Relaxed structures from a DFT study of Zn on Ta's site in Ta2O5 (C2/c)

They can include metastable forms and reference structures, such as a clean host or a free molecule. Learned potentials proposed many of the starting structures, and made any amorphous part.

A periodic cell (O50Ta19Zn, charge +3), relaxed in HSE06:
70
Lattice="6.4114 -7.3006 0.0282 -7.7548 -2.4335 5.341 -5.068 -7.3006 -5.3974" pbc="T T T"
Ta -0.771 -13.398 -4.221
O 0.795 -14.212 -4.139
Ta -3.555 -10.889 -4.087
Zn -3.985 -7.618 -3.765
O -1.771 -10.02 -3.451
O -1.867 -14.873 -3.344
O 2.327 -12.217 -2.896
O -4.246 -9.367 -2.877
O -0.912 -7.48 -2.672
O -0.788 -12.374 -2.605
O -7.165 -9.946 -2.59
O -3.261 -11.69 -2.101
O 3.101 -9.535 -2.083
O -3.346 -6.926 -1.935
Ta -1.283 -10.795 -1.663
Ta -7.824 -8.43 -1.559
O 0.484 -10.226 -1.454
O -6.057 -7.8 -1.372
O 0.247 -5.425 -1.411
Ta -4.18 -13.076 -1.329
O -6.04 -12.747 -1.301
Ta -1.533 -6.184 -1.337
Ta 2.032 -6.04 -1.275
Ta -4.325 -8.605 -1.121
Ta 2.209 -10.83 -0.881
O -8.836 -11.818 -0.824
O -2.58 -14.206 -0.668
O -2.414 -9.367 -0.731
O 3.886 -6.996 -0.713
O -2.459 -4.537 -0.627
O -4.962 -10.111 -0.18
O -4.946 -5.16 -0.216
O 1.413 -2.669 -0.237
O 1.411 -7.523 -0.109
O -1.378 -11.718 0.038
O -7.884 -14.322 0.062
O -7.812 -9.363 0.053
O -1.492 -2.231 0.077
O -1.411 -7.072 0.205
O -10.278 -10.148 0.424
O -3.991 -12.544 0.604
O 2.389 -5.156 0.597
O -3.952 -7.695 0.667
O -3.993 -2.716 0.724
Ta -8.527 -10.821 1.048
Ta -8.371 -5.821 1.013
O -6.743 -6.765 1.221
O -6.791 -11.686 1.262
Ta -2.121 -8.63 1.278
Ta -1.988 -3.693 1.302
O -0.332 -9.254 1.369
Ta -4.955 -6.111 1.407
O -0.256 -4.351 1.419
Ta -5.076 -10.995 1.493
Ta 1.345 -8.351 1.527
O -10.962 -7.41 1.558
O -3.168 -10.117 2
O -9.744 -7.436 2.018
O -3.079 -5.206 1.956
O -5.603 -4.598 2.424
O -5.697 -9.509 2.514
O 0.683 -6.989 2.663
O -8.554 -5.112 2.695
O -2.142 -7.599 2.793
O -4.661 -6.968 3.289
O -4.619 -2.045 3.307
Ta -2.768 -10.928 3.918
Ta -2.763 -6.087 3.895
O -1.013 -10.256 3.982
Ta -5.608 -3.592 3.983

A periodic cell (O50Ta19Zn, charge +2, net moment 1 μB), relaxed in HSE06:
70
Lattice="6.4114 -7.3006 0.0282 -7.7548 -2.4335 5.341 -5.068 -7.3006 -5.3974" pbc="T T T"
Ta -0.773 -13.398 -4.211
O 0.798 -14.207 -4.124
Ta -3.565 -10.876 -4.077
Zn -3.938 -7.494 -3.741
O -1.861 -14.886 -3.351
O -1.771 -10.041 -3.433
O 2.237 -11.908 -3.017
O -4.249 -9.344 -2.899
O -0.859 -7.512 -2.667
O -0.805 -12.389 -2.597
O -7.178 -9.949 -2.605
O -3.283 -11.702 -2.098
O 3.139 -9.453 -2.043
O -3.311 -7.002 -1.88
Ta -1.3 -10.837 -1.601
Ta -7.833 -8.445 -1.537
O 0.468 -10.237 -1.438
O -6.066 -7.804 -1.367
Ta -1.55 -6.185 -1.397
O 0.244 -5.408 -1.435
Ta -4.169 -13.106 -1.317
O -6.028 -12.775 -1.288
Ta 2.02 -6.013 -1.278
Ta -4.317 -8.58 -1.152
Ta 2.222 -10.831 -0.958
O -8.828 -11.831 -0.823
O -2.599 -14.249 -0.668
O -2.418 -9.403 -0.711
O 3.892 -6.967 -0.703
O -2.458 -4.526 -0.649
O -4.956 -10.09 -0.169
O -4.939 -5.156 -0.227
O 1.414 -2.681 -0.245
O 1.412 -7.505 -0.111
O -1.423 -11.81 0.032
O -7.81 -9.404 0.045
O -7.893 -14.319 0.063
O -1.476 -2.208 0.082
O -1.424 -7.052 0.171
O -10.261 -10.18 0.438
O -3.971 -12.517 0.611
O 2.382 -5.147 0.606
O -3.956 -7.689 0.674
O -3.985 -2.72 0.675
Ta -8.509 -10.869 1.078
Ta -8.432 -5.887 1.109
O -6.75 -6.766 1.241
O -6.758 -11.689 1.269
O -0.33 -9.244 1.347
Ta -2.113 -8.602 1.257
Ta -2.005 -3.687 1.283
Ta -4.965 -6.098 1.39
O -0.268 -4.337 1.409
Ta -5.045 -10.967 1.484
Ta 1.364 -8.367 1.506
O -11.023 -7.472 1.52
O -3.079 -5.206 1.949
O -3.151 -10.089 2.005
O -9.736 -7.399 2.043
O -5.593 -4.591 2.428
O -5.687 -9.487 2.517
O 0.698 -7.003 2.654
O -8.498 -5.048 2.72
O -2.129 -7.592 2.789
O -4.654 -6.96 3.291
O -4.616 -2.055 3.299
Ta -2.758 -10.886 3.939
Ta -2.762 -6.09 3.891
O -0.99 -10.218 4.004
Ta -5.605 -3.595 3.996

A periodic cell (O50Ta19Zn, charge +1), relaxed in HSE06:
70
Lattice="6.4114 -7.3006 0.0282 -7.7548 -2.4335 5.341 -5.068 -7.3006 -5.3974" pbc="T T T"
Ta -0.789 -13.397 -4.191
O 0.782 -14.212 -4.116
Ta -3.612 -10.879 -4.069
Zn -3.881 -7.253 -3.723
O -1.859 -14.909 -3.362
O -1.78 -10.058 -3.426
O 2.282 -11.792 -2.901
O -4.244 -9.333 -2.904
O -0.858 -7.526 -2.662
O -0.815 -12.402 -2.583
O -7.194 -9.961 -2.618
O -3.31 -11.734 -2.104
O 3.166 -9.375 -2.002
O -3.298 -7.012 -1.84
Ta -1.331 -10.854 -1.577
Ta -7.846 -8.469 -1.529
O 0.426 -10.227 -1.411
O -6.08 -7.816 -1.366
Ta -1.53 -6.166 -1.404
O 0.257 -5.402 -1.435
Ta -4.166 -13.174 -1.337
O -6.023 -12.812 -1.283
Ta 2.034 -6.018 -1.282
Ta 2.195 -10.916 -1.152
Ta -4.323 -8.58 -1.177
O -8.824 -11.845 -0.812
O -2.596 -14.282 -0.663
O -2.431 -9.41 -0.71
O 3.892 -6.945 -0.697
O -2.448 -4.53 -0.672
O -4.956 -10.08 -0.157
O -4.945 -5.147 -0.2
O 1.406 -2.696 -0.249
O 1.417 -7.514 -0.12
O -1.451 -11.843 0.028
O -7.822 -9.433 0.043
O -7.899 -14.323 0.073
O -1.453 -2.184 0.084
O -1.423 -7.048 0.167
O -10.266 -10.206 0.447
O -3.966 -12.519 0.615
O 2.364 -5.147 0.617
O -3.957 -2.75 0.598
O -3.959 -7.688 0.678
Ta -8.522 -10.905 1.096
Ta -8.46 -5.919 1.143
Ta -2.078 -3.67 1.245
O -6.753 -11.678 1.28
O -0.328 -9.243 1.328
Ta -2.113 -8.587 1.252
O -6.76 -6.768 1.254
Ta 1.41 -8.46 1.445
Ta -4.97 -6.1 1.39
O -0.316 -4.313 1.378
Ta -5.024 -10.987 1.476
O -11.002 -7.54 1.55
O -3.141 -10.079 1.992
O -9.685 -7.443 2.033
O -3.093 -5.215 1.952
O -5.601 -4.606 2.449
O -5.674 -9.482 2.516
O 0.737 -7.057 2.644
O -8.496 -5.04 2.729
O -2.126 -7.599 2.795
O -4.645 -6.965 3.303
O -4.613 -2.088 3.291
Ta -2.777 -10.874 3.948
Ta -2.766 -6.095 3.9
O -0.989 -10.203 3.997
Ta -5.629 -3.601 4.01

A periodic cell (O50Ta19Zn, net moment 1 μB), relaxed in HSE06:
70
Lattice="6.4114 -7.3006 0.0282 -7.7548 -2.4335 5.341 -5.068 -7.3006 -5.3974" pbc="T T T"
Ta -0.768 -13.445 -4.166
Ta -3.58 -10.891 -4.067
O -5.625 -7.005 -4.106
Zn -3.769 -6.872 -3.817
O -1.778 -10.087 -3.436
O -1.866 -14.912 -3.337
O 2.046 -11.682 -2.919
O -4.255 -9.416 -2.89
O -0.77 -12.399 -2.603
O -7.192 -9.968 -2.635
O -0.817 -7.585 -2.619
O -3.292 -11.773 -2.101
O 3.171 -9.389 -2.009
O -3.306 -6.984 -1.911
Ta -1.348 -10.927 -1.487
Ta -7.845 -8.508 -1.503
Ta -1.485 -6.092 -1.518
O -6.083 -7.827 -1.367
Ta -4.155 -13.178 -1.29
O -6.009 -12.803 -1.273
O 0.396 -10.209 -1.327
Ta -4.3 -8.543 -1.258
Ta 2.088 -6.03 -1.261
O 0.317 -5.409 -1.335
Ta 2.175 -10.842 -1.101
O -8.82 -11.867 -0.796
O -2.613 -14.322 -0.651
O -2.443 -9.42 -0.723
O 3.909 -6.965 -0.695
O -2.462 -4.505 -0.69
O 1.413 -2.728 -0.258
O -4.945 -10.049 -0.17
O -4.931 -5.139 -0.212
O 1.438 -7.524 -0.093
O -1.465 -11.935 0.013
O -7.879 -14.374 0.052
O -7.822 -9.471 0.053
O -1.457 -7.033 0.106
O -1.456 -2.19 0.069
O -10.26 -10.219 0.473
O -3.948 -12.526 0.644
O 2.4 -5.168 0.637
O -3.978 -2.735 0.618
O -3.964 -7.674 0.653
Ta -8.515 -10.962 1.143
Ta -2.103 -8.517 1.188
Ta -2.045 -3.685 1.226
O -5.399 -14.594 1.269
O -6.725 -11.662 1.278
O -0.337 -9.233 1.325
O -6.719 -6.763 1.265
Ta -8.518 -6.102 1.257
Ta -4.978 -10.939 1.445
Ta -4.951 -6.092 1.373
O -0.299 -4.336 1.378
Ta 1.39 -8.44 1.482
O -3.137 -10.055 1.99
O -3.07 -5.207 1.953
O -9.378 -7.54 2.087
O -5.669 -9.483 2.531
O -5.577 -4.602 2.458
O 0.718 -7.062 2.683
O -8.474 -5.025 2.735
O -2.108 -7.58 2.773
O -4.621 -6.967 3.302
O -4.609 -2.102 3.3
Ta -2.741 -10.882 3.92
Ta -2.751 -6.111 3.904
O -0.964 -10.197 4.016
Ta -5.609 -3.625 4.035

A periodic cell (O50Ta19Zn, charge -1), relaxed in HSE06:
70
Lattice="6.4114 -7.3006 0.0282 -7.7548 -2.4335 5.341 -5.068 -7.3006 -5.3974" pbc="T T T"
Ta -0.728 -13.449 -4.153
Zn -3.719 -6.36 -4.083
O -5.54 -6.911 -4.036
Ta -3.615 -10.983 -3.941
O -1.82 -14.956 -3.36
O -1.756 -10.056 -3.381
O -3.547 -4.543 -2.883
O -4.286 -9.469 -2.833
O -0.823 -7.446 -2.666
O -0.752 -12.464 -2.558
O -7.195 -9.977 -2.587
O -3.207 -11.795 -2.049
O 3.139 -9.352 -1.97
O -3.271 -7.003 -1.899
Ta -1.466 -10.973 -1.552
O 0.444 -10.391 -1.498
Ta -7.848 -8.467 -1.483
O -6.121 -12.648 -1.39
O -6.078 -7.812 -1.352
Ta -1.537 -6.135 -1.384
O 0.274 -5.404 -1.379
Ta -4.29 -8.505 -1.281
Ta 2.041 -6.038 -1.225
Ta -4.408 -13.493 -1.149
Ta 2.206 -10.902 -1.136
O -8.844 -11.852 -0.756
O -2.423 -9.399 -0.697
O 3.929 -6.958 -0.668
O -2.446 -14.254 -0.625
O -2.421 -4.544 -0.579
O -5.009 -14.883 -0.25
O -4.927 -5.177 -0.192
O -4.944 -9.984 -0.121
O 1.442 -7.577 -0.132
O 1.454 -2.725 -0.124
O -7.88 -14.341 0.098
O -1.405 -11.807 0.148
O -7.823 -9.458 0.06
O -1.464 -2.191 0.13
O -1.425 -7.05 0.172
O -10.284 -10.188 0.527
O -3.95 -12.457 0.628
O 2.393 -5.201 0.649
O -3.961 -2.788 0.601
O -3.956 -7.657 0.696
Ta -8.559 -10.919 1.149
Ta -8.509 -5.912 1.153
O -6.751 -11.646 1.293
O -0.341 -9.233 1.342
Ta -2.136 -8.581 1.251
O -6.796 -6.762 1.306
Ta -2.083 -3.691 1.29
Ta -5.017 -10.929 1.439
Ta -4.992 -6.107 1.409
O -0.326 -4.365 1.378
Ta 1.398 -8.449 1.494
O -3.131 -10.077 2.018
O -3.136 -5.214 1.989
O -9.906 -7.335 2.21
O -5.653 -9.459 2.545
O 0.768 -6.996 2.53
O -5.61 -4.625 2.519
O -2.134 -7.585 2.796
O -8.521 -5.067 2.773
O -4.656 -6.975 3.33
O -4.631 -2.101 3.319
Ta -2.791 -6.097 3.925
Ta -2.793 -10.915 3.974
O -1.003 -10.253 4.033
Ta -5.646 -3.642 4.111

A periodic cell (O50Ta19Zn, charge -3), relaxed in HSE06:
70
Lattice="6.4114 -7.3006 0.0282 -7.7548 -2.4335 5.341 -5.068 -7.3006 -5.3974" pbc="T T T"
Ta -0.678 -13.454 -4.136
O -5.479 -6.885 -4.046
Ta -3.632 -11.01 -3.928
Zn -3.641 -6.124 -3.949
O -1.788 -14.954 -3.366
O -1.787 -10.073 -3.395
O 2.113 -11.863 -2.798
O -4.29 -9.467 -2.827
O -0.764 -12.441 -2.566
O -7.177 -9.989 -2.599
O -0.776 -7.57 -2.566
O -3.267 -11.805 -2.053
O 3.136 -9.375 -2.001
O -3.263 -6.979 -1.922
Ta -1.46 -10.998 -1.468
Ta -7.846 -8.496 -1.47
Ta -1.503 -6.067 -1.481
O -6.096 -12.652 -1.388
O 0.312 -10.255 -1.357
O -6.074 -7.82 -1.351
Ta 2.094 -10.953 -1.299
Ta -4.277 -8.481 -1.292
O 0.323 -5.413 -1.331
Ta -4.369 -13.504 -1.192
Ta 2.092 -6.056 -1.225
O -2.416 -14.251 -0.683
O -8.838 -11.851 -0.744
O -2.458 -9.394 -0.688
O 3.954 -6.957 -0.667
O -2.461 -4.514 -0.684
O -4.968 -14.895 -0.27
O -4.944 -9.978 -0.129
O 1.471 -7.589 -0.135
O -4.955 -5.116 -0.127
O 1.45 -2.706 -0.098
O -7.862 -14.344 0.085
O -1.447 -11.888 0.122
O -7.833 -9.463 0.08
O -1.449 -7.023 0.117
O -1.462 -2.169 0.096
O -10.281 -10.158 0.572
O -3.955 -12.503 0.665
O -3.963 -7.627 0.689
O 2.405 -5.201 0.654
O -3.945 -2.756 0.703
Ta -8.581 -10.945 1.206
Ta -2.116 -8.517 1.212
Ta -8.546 -6.109 1.228
Ta -2.146 -3.649 1.238
O -6.747 -11.627 1.28
O -0.338 -9.201 1.346
O -6.744 -6.757 1.321
O -0.359 -4.326 1.329
Ta -4.993 -10.956 1.408
Ta -4.979 -6.067 1.435
Ta 1.445 -8.506 1.458
O -3.124 -10.054 1.995
O -9.427 -7.592 2.025
O -3.114 -5.203 1.989
O 0.801 -7.008 2.518
O -5.628 -9.473 2.551
O -5.597 -4.613 2.583
O -2.126 -7.558 2.783
O -8.521 -5.089 2.762
O -4.628 -6.974 3.348
O -4.618 -2.092 3.351
Ta -2.794 -10.928 3.914
Ta -2.774 -6.074 3.934
O -1.011 -10.25 4.014
Ta -5.654 -3.616 4.171

A periodic cell (O50Ta19Zn, charge -2, net moment 1 μB), relaxed in HSE06:
70
Lattice="6.4114 -7.3006 0.0282 -7.7548 -2.4335 5.341 -5.068 -7.3006 -5.3974" pbc="T T T"
Ta -0.69 -13.46 -4.125
Ta -3.621 -10.958 -3.984
O -5.486 -6.876 -4.041
Zn -3.64 -6.172 -3.871
O -1.799 -14.952 -3.356
O -1.793 -10.074 -3.394
O 2.107 -11.857 -2.81
O -4.285 -9.466 -2.826
O -0.79 -12.423 -2.563
O -7.188 -10.001 -2.583
O -0.781 -7.574 -2.565
O -3.289 -11.797 -2.041
O 3.145 -9.375 -1.997
O -3.264 -6.981 -1.91
Ta -1.401 -10.951 -1.461
Ta -7.837 -8.516 -1.481
Ta -1.487 -6.079 -1.473
O -6.082 -7.812 -1.352
Ta -4.258 -13.333 -1.315
O -6.06 -12.753 -1.326
Ta 2.13 -10.963 -1.303
O 0.341 -10.23 -1.335
Ta -4.277 -8.486 -1.282
O 0.326 -5.404 -1.325
Ta 2.091 -6.058 -1.223
O -2.531 -14.296 -0.678
O -8.837 -11.854 -0.747
O -2.456 -9.395 -0.689
O 3.95 -6.952 -0.655
O -2.454 -4.513 -0.677
O -4.903 -14.934 -0.259
O -4.95 -9.986 -0.132
O 1.469 -7.581 -0.128
O -4.95 -5.116 -0.135
O 1.431 -2.701 -0.143
O -7.857 -14.353 0.095
O -1.462 -11.913 0.086
O -7.838 -9.458 0.082
O -1.449 -7.023 0.127
O -1.464 -2.169 0.104
O -10.287 -10.162 0.56
O -3.958 -12.5 0.663
O -3.964 -7.633 0.692
O 2.4 -5.184 0.663
O -3.942 -2.756 0.71
Ta -8.581 -10.94 1.198
Ta -2.123 -8.517 1.224
Ta -8.568 -6.103 1.246
Ta -2.135 -3.665 1.238
O -6.753 -11.626 1.282
O -0.337 -9.201 1.347
O -6.755 -6.748 1.303
Ta -4.996 -10.958 1.414
Ta 1.448 -8.534 1.442
Ta -4.988 -6.068 1.423
O -0.347 -4.321 1.354
O -3.127 -10.055 1.998
O -9.432 -7.593 2.039
O -3.102 -5.208 1.991
O 0.799 -6.987 2.518
O -5.631 -9.471 2.555
O -5.59 -4.608 2.572
O -2.123 -7.568 2.796
O -8.516 -5.084 2.769
O -4.634 -2.079 3.34
O -4.62 -6.968 3.355
Ta -2.799 -10.919 3.926
Ta -2.802 -6.099 3.941
O -1.014 -10.237 4.012
Ta -5.654 -3.585 4.145

A periodic cell (O50Ta19Zn, charge +3), relaxed in DD-RSH-CAM:
70
Lattice="6.4114 -7.3006 0.0282 -7.7548 -2.4335 5.341 -5.068 -7.3006 -5.3974" pbc="T T T"
Ta -0.77 -13.403 -4.242
O 0.816 -14.152 -4.098
Ta -3.553 -10.89 -4.075
Zn -3.987 -7.639 -3.767
O -1.78 -10 -3.434
O -1.86 -14.87 -3.329
O 2.252 -12.089 -3.051
O -4.251 -9.38 -2.868
O -0.891 -7.448 -2.696
O -0.817 -12.359 -2.629
O -7.174 -9.944 -2.615
O -3.264 -11.692 -2.105
O 3.099 -9.56 -2.088
O -3.31 -7.008 -1.893
Ta -1.281 -10.802 -1.676
Ta -7.803 -8.438 -1.575
O 0.485 -10.251 -1.458
O -6.047 -7.837 -1.368
O 0.237 -5.459 -1.406
Ta -4.174 -13.076 -1.332
O -6.034 -12.78 -1.298
Ta -1.567 -6.22 -1.325
Ta 2.007 -6.038 -1.258
Ta -4.291 -8.606 -1.124
Ta 2.2 -10.831 -0.869
O -8.845 -11.828 -0.821
O -2.575 -14.201 -0.656
O -2.414 -9.393 -0.701
O 3.911 -7.017 -0.687
O -2.472 -4.556 -0.637
O -4.93 -5.154 -0.196
O 1.426 -2.653 -0.202
O -4.936 -10.1 -0.143
O 1.428 -7.511 -0.084
O -1.366 -11.719 0.024
O -7.825 -9.377 0.025
O -7.902 -14.322 0.054
O -1.504 -2.256 0.063
O -1.414 -7.08 0.212
O -10.276 -10.142 0.421
O -3.978 -12.531 0.594
O 2.388 -5.147 0.589
O -3.944 -7.696 0.677
O -3.997 -2.71 0.718
Ta -8.353 -5.811 0.989
Ta -8.528 -10.803 1.051
O -6.732 -6.746 1.214
O -6.792 -11.654 1.255
Ta -2.128 -8.633 1.289
Ta -1.985 -3.698 1.292
O -0.334 -9.221 1.38
Ta -4.947 -6.119 1.419
O -0.257 -4.336 1.413
O -4.577 -14.586 1.536
Ta -5.078 -10.981 1.501
Ta 1.351 -8.354 1.54
O -3.16 -10.117 2.024
O -9.834 -7.406 2.007
O -3.074 -5.205 1.965
O -5.591 -4.616 2.443
O -5.678 -9.522 2.547
O 0.706 -6.996 2.679
O -8.571 -5.126 2.67
O -2.155 -7.598 2.794
O -4.662 -6.978 3.286
O -4.62 -2.06 3.294
Ta -2.763 -10.949 3.909
Ta -2.765 -6.092 3.891
O -1.011 -10.307 3.991
Ta -5.587 -3.605 3.988

A periodic cell (O50Ta19Zn, charge +2, net moment 1 μB), relaxed in DD-RSH-CAM:
70
Lattice="6.4114 -7.3006 0.0282 -7.7548 -2.4335 5.341 -5.068 -7.3006 -5.3974" pbc="T T T"
Ta -0.782 -13.4 -4.217
O 0.784 -14.201 -4.113
Ta -3.558 -10.869 -4.069
Zn -3.941 -7.481 -3.743
O -1.769 -10.034 -3.425
O -1.864 -14.879 -3.338
O 2.27 -11.926 -3.016
O -4.233 -9.329 -2.899
O -0.881 -7.501 -2.688
O -0.823 -12.378 -2.617
O -7.193 -9.939 -2.625
O -3.29 -11.701 -2.102
O 3.134 -9.463 -2.05
O -3.312 -7.013 -1.875
Ta -1.303 -10.842 -1.607
Ta -7.839 -8.452 -1.546
O 0.47 -10.27 -1.438
O -6.069 -7.843 -1.364
Ta -1.557 -6.19 -1.406
O 0.246 -5.444 -1.432
Ta -4.162 -13.102 -1.313
O -6.025 -12.805 -1.282
Ta 2.023 -6.02 -1.268
Ta -4.31 -8.587 -1.151
Ta 2.228 -10.826 -0.945
O -8.824 -11.845 -0.815
O -2.596 -14.244 -0.664
O -2.418 -9.41 -0.706
O 3.896 -6.977 -0.693
O -2.461 -4.532 -0.643
O -4.94 -10.083 -0.152
O -4.921 -5.142 -0.203
O 1.424 -2.677 -0.23
O 1.427 -7.497 -0.09
O -7.906 -14.336 0.045
O -1.438 -11.814 0.013
O -7.833 -9.412 0.028
O -1.491 -2.218 0.063
O -1.438 -7.06 0.151
O -10.262 -10.201 0.431
O -3.971 -12.511 0.606
O 2.375 -5.134 0.597
O -3.957 -7.683 0.663
O -3.99 -2.709 0.67
Ta -8.513 -10.869 1.071
Ta -8.435 -5.88 1.098
Ta -2.122 -8.593 1.25
O -6.746 -6.729 1.236
O -6.755 -11.655 1.269
Ta -2.004 -3.683 1.278
O -0.336 -9.208 1.354
Ta -4.957 -6.096 1.399
O -0.267 -4.304 1.413
Ta -5.039 -10.961 1.492
Ta 1.363 -8.358 1.519
O -10.996 -7.482 1.53
O -3.15 -10.076 2.016
O -3.071 -5.197 1.959
O -9.729 -7.384 2.051
O -5.577 -4.601 2.445
O -5.672 -9.497 2.537
O 0.715 -6.997 2.662
O -8.511 -5.033 2.698
O -2.142 -7.58 2.771
O -4.656 -6.969 3.282
O -4.623 -2.062 3.295
Ta -2.76 -10.891 3.931
Ta -2.762 -6.097 3.887
O -0.99 -10.252 4.008
Ta -5.601 -3.606 4.003

A periodic cell (O50Ta19Zn, charge +1), relaxed in DD-RSH-CAM:
70
Lattice="6.4114 -7.3006 0.0282 -7.7548 -2.4335 5.341 -5.068 -7.3006 -5.3974" pbc="T T T"
Ta -0.795 -13.399 -4.198
O 0.774 -14.199 -4.107
Ta -3.607 -10.872 -4.064
Zn -3.88 -7.238 -3.723
O -1.859 -14.904 -3.352
O -1.778 -10.051 -3.419
O 2.308 -11.799 -2.877
O -4.227 -9.321 -2.903
O -0.882 -7.513 -2.685
O -0.835 -12.393 -2.603
O -7.211 -9.952 -2.635
O -3.317 -11.734 -2.111
O 3.166 -9.382 -2.01
O -3.298 -7.024 -1.835
Ta -1.334 -10.858 -1.586
Ta -7.851 -8.476 -1.538
O 0.427 -10.262 -1.411
O -6.083 -7.854 -1.363
Ta -1.536 -6.172 -1.408
O 0.26 -5.442 -1.43
Ta -4.16 -13.17 -1.339
O -6.02 -12.843 -1.281
Ta 2.04 -6.026 -1.274
Ta -4.316 -8.587 -1.175
Ta 2.202 -10.917 -1.14
O -8.821 -11.858 -0.803
O -2.597 -14.28 -0.66
O -2.429 -9.417 -0.705
O 3.895 -6.956 -0.689
O -2.448 -4.54 -0.66
O -4.928 -5.136 -0.18
O 1.416 -2.692 -0.236
O -4.938 -10.074 -0.141
O 1.433 -7.509 -0.102
O -1.466 -11.849 0.008
O -7.845 -9.44 0.026
O -7.914 -14.338 0.054
O -1.465 -2.194 0.066
O -1.433 -7.058 0.151
O -10.27 -10.22 0.44
O -3.97 -12.517 0.606
O 2.358 -5.134 0.608
O -3.955 -2.741 0.59
O -3.959 -7.681 0.668
Ta -8.527 -10.902 1.088
Ta -8.465 -5.911 1.13
Ta -2.119 -8.581 1.245
O -6.757 -6.731 1.248
Ta -2.08 -3.664 1.239
O -6.752 -11.644 1.281
O -0.33 -9.21 1.334
Ta -4.963 -6.097 1.397
O -0.315 -4.278 1.381
Ta -5.019 -10.982 1.481
Ta 1.412 -8.453 1.454
O -10.982 -7.536 1.584
O -3.14 -10.068 2
O -3.088 -5.207 1.962
O -9.681 -7.424 2.055
O -5.659 -9.491 2.533
O -5.585 -4.617 2.464
O 0.754 -7.053 2.649
O -8.509 -5.027 2.704
O -2.139 -7.589 2.777
O -4.646 -6.974 3.293
O -4.62 -2.095 3.286
Ta -2.781 -10.881 3.939
Ta -2.767 -6.102 3.895
O -0.99 -10.237 3.997
Ta -5.627 -3.611 4.015

A periodic cell (O50Ta19Zn, net moment 1 μB), relaxed in DD-RSH-CAM:
70
Lattice="6.4114 -7.3006 0.0282 -7.7548 -2.4335 5.341 -5.068 -7.3006 -5.3974" pbc="T T T"
Ta -0.779 -13.439 -4.176
Ta -3.574 -10.881 -4.061
O -5.641 -6.987 -4.101
Zn -3.784 -6.898 -3.813
O -1.777 -10.074 -3.436
O -1.864 -14.905 -3.332
O 2.041 -11.707 -2.875
O -4.24 -9.409 -2.88
O -7.206 -9.959 -2.655
O -0.794 -12.388 -2.624
O -0.839 -7.572 -2.647
O -3.297 -11.767 -2.106
O 3.172 -9.396 -2.015
O -3.304 -6.999 -1.91
Ta -1.349 -10.925 -1.499
Ta -7.845 -8.514 -1.519
Ta -1.49 -6.101 -1.528
O -6.082 -7.863 -1.365
Ta -4.144 -13.176 -1.293
O -6.004 -12.84 -1.267
O 0.396 -10.24 -1.321
Ta 2.09 -6.038 -1.257
O 0.316 -5.453 -1.337
Ta -4.296 -8.552 -1.248
Ta 2.181 -10.846 -1.09
O -8.814 -11.879 -0.79
O -2.609 -14.324 -0.652
O -2.441 -9.424 -0.715
O 3.911 -6.969 -0.686
O -2.463 -4.514 -0.685
O -4.927 -10.046 -0.151
O -4.916 -5.125 -0.18
O 1.425 -2.719 -0.244
O 1.457 -7.518 -0.078
O -7.881 -14.385 0.037
O -1.481 -11.938 -0.012
O -7.84 -9.479 0.028
O -1.466 -7.039 0.09
O -1.465 -2.196 0.05
O -10.26 -10.225 0.465
O -3.952 -12.527 0.638
O -3.963 -7.665 0.646
O 2.395 -5.154 0.626
O -3.974 -2.724 0.611
Ta -8.515 -10.958 1.128
Ta -2.107 -8.51 1.18
Ta -8.52 -6.094 1.248
Ta -2.044 -3.682 1.218
O -5.399 -14.595 1.328
O -6.724 -11.633 1.283
O -0.338 -9.197 1.328
O -6.718 -6.728 1.265
Ta -4.948 -6.091 1.386
O -0.296 -4.3 1.374
Ta -4.974 -10.939 1.454
Ta 1.394 -8.434 1.487
O -3.139 -10.043 1.997
O -3.065 -5.198 1.962
O -9.364 -7.523 2.098
O -5.654 -9.492 2.545
O -5.561 -4.612 2.478
O 0.738 -7.057 2.682
O -8.486 -5.007 2.711
O -2.12 -7.57 2.755
O -4.619 -6.977 3.3
O -4.616 -2.106 3.294
Ta -2.747 -10.886 3.912
Ta -2.749 -6.118 3.898
O -0.963 -10.229 4.016
Ta -5.607 -3.63 4.04

A periodic cell (O50Ta19Zn, charge -1), relaxed in DD-RSH-CAM:
70
Lattice="6.4114 -7.3006 0.0282 -7.7548 -2.4335 5.341 -5.068 -7.3006 -5.3974" pbc="T T T"
Ta -0.734 -13.447 -4.16
Zn -3.71 -6.355 -4.072
O -5.547 -6.88 -4.036
Ta -3.613 -10.977 -3.935
O -1.823 -14.951 -3.352
O -1.755 -10.045 -3.374
O -3.531 -4.547 -2.868
O -4.272 -9.476 -2.817
O -0.842 -7.436 -2.686
O -0.771 -12.453 -2.579
O -7.21 -9.969 -2.606
O -3.199 -11.792 -2.057
O 3.141 -9.361 -1.976
O -3.272 -7.014 -1.898
Ta -1.463 -10.973 -1.56
O 0.451 -10.422 -1.495
Ta -7.849 -8.472 -1.489
O -6.125 -12.681 -1.388
O -6.079 -7.844 -1.354
Ta -1.544 -6.141 -1.391
O 0.272 -5.44 -1.375
Ta -4.289 -8.512 -1.273
Ta 2.041 -6.045 -1.218
Ta -4.407 -13.498 -1.143
Ta 2.212 -10.906 -1.13
O -8.845 -11.861 -0.748
O -2.425 -9.405 -0.69
O 3.928 -6.97 -0.662
O -2.443 -14.26 -0.618
O -2.423 -4.554 -0.572
O -4.992 -14.877 -0.238
O -4.91 -5.167 -0.174
O -4.93 -9.975 -0.1
O 1.454 -7.569 -0.111
O 1.468 -2.718 -0.107
O -7.838 -9.468 0.04
O -7.898 -14.353 0.077
O -1.419 -11.812 0.129
O -1.477 -2.199 0.111
O -1.44 -7.059 0.154
O -10.279 -10.188 0.514
O -3.95 -12.454 0.625
O 2.388 -5.191 0.641
O -3.957 -2.782 0.592
O -3.956 -7.649 0.69
Ta -8.561 -10.915 1.141
Ta -8.509 -5.905 1.143
Ta -2.14 -8.574 1.246
O -6.751 -11.611 1.295
O -0.345 -9.201 1.347
O -6.79 -6.725 1.303
Ta -2.083 -3.686 1.282
Ta -5.014 -10.925 1.447
Ta -4.986 -6.101 1.416
O -0.325 -4.333 1.379
Ta 1.399 -8.447 1.503
O -3.132 -10.067 2.025
O -3.133 -5.205 1.995
O -9.901 -7.33 2.223
O 0.783 -7.005 2.548
O -5.595 -4.633 2.535
O -5.64 -9.469 2.564
O -2.149 -7.576 2.78
O -8.535 -5.057 2.752
O -4.659 -6.984 3.322
O -4.632 -2.109 3.312
Ta -2.797 -6.101 3.919
Ta -2.795 -10.919 3.966
O -1.004 -10.286 4.035
Ta -5.644 -3.648 4.116
